Relaxed structures from a DFT study of gaseous CoF2(OH); name: difluoro(hydroxo)cobalt

They can include metastable forms and fragments. An ion may have rearranged or come apart. Learned potentials proposed many of the starting structures.

The neutral form of CoF2(OH) (1 Co, 2 F, 1 H and 1 O atoms, quintet), relaxed in ωB97X-D3(BJ):
5
pbc="F F F"
Co 0.408 -0.219 -0.177
F 1.053 -1.812 -0.379
F 1.281 1.197 -0.676
O -1.165 -0.013 0.546
H -1.576 0.847 0.686

The cation of CoF2(OH) (1 Co, 2 F, 1 H and 1 O atoms, charge +1, sextet), relaxed in ωB97X-D3(BJ):
5
pbc="F F F"
Co 0.635 -0.167 -0.339
F 0.543 -1.772 0.15
F 1.468 1.027 -1.165
O -0.993 0.708 0.409
H -1.653 0.204 0.944

The anion of CoF2(OH) (1 Co, 2 F, 1 H and 1 O atoms, charge -1, quartet), relaxed in ωB97X-D3(BJ):
5
pbc="F F F"
Co 0.413 0.139 -0.179
F 0.946 -1.624 -0.464
F 1.675 1.404 -0.683
O -1.27 0.439 0.565
H -1.764 -0.359 0.76
